Relaxed crystal structures

MnGa2 (P4/mmm), relaxed in r2SCAN:
{"group": "P4/mmm", "cell": {"a": 4.315, "c": 2.627}, "sites": [["Mn", "1a", 0, 0, 0], ["Ga", "2e", 0, 0.5, 0.5]]}

MnGa2 (P-1), relaxed in r2SCAN:
{"group": "P-1", "cell": {"a": 4.81, "b": 4.851, "c": 4.978, "alpha": 79.49, "beta": 63.02, "gamma": 61.25}, "sites": [["Mn", "2i", 0.1212, 0.2663, 0.2535], ["Ga", "2i", 0.2064, 0.0741, 0.7505], ["Ga", "2i", 0.454, 0.6069, 0.2483]]}

ZrMnSi2 (Immm), relaxed in r2SCAN:
{"group": "Immm", "cell": {"a": 5.163, "b": 7.913, "c": 17.412}, "sites": [["Zr", "4i", 0, 0, 0.1408], ["Zr", "8l", 0, 0.2571, 0.4055], ["Mn", "4g", 0, 0.2518, 0], ["Mn", "8k", 0.25, 0.25, 0.25], ["Si", "4e", 0.2593, 0, 0], ["Si", "4f", 0.2601, 0.5, 0], ["Si", "4i", 0, 0, 0.2977], ["Si", "4j", 0.5, 0, 0.2117], ["Si", "8l", 0, 0.3518, 0.1384]]}
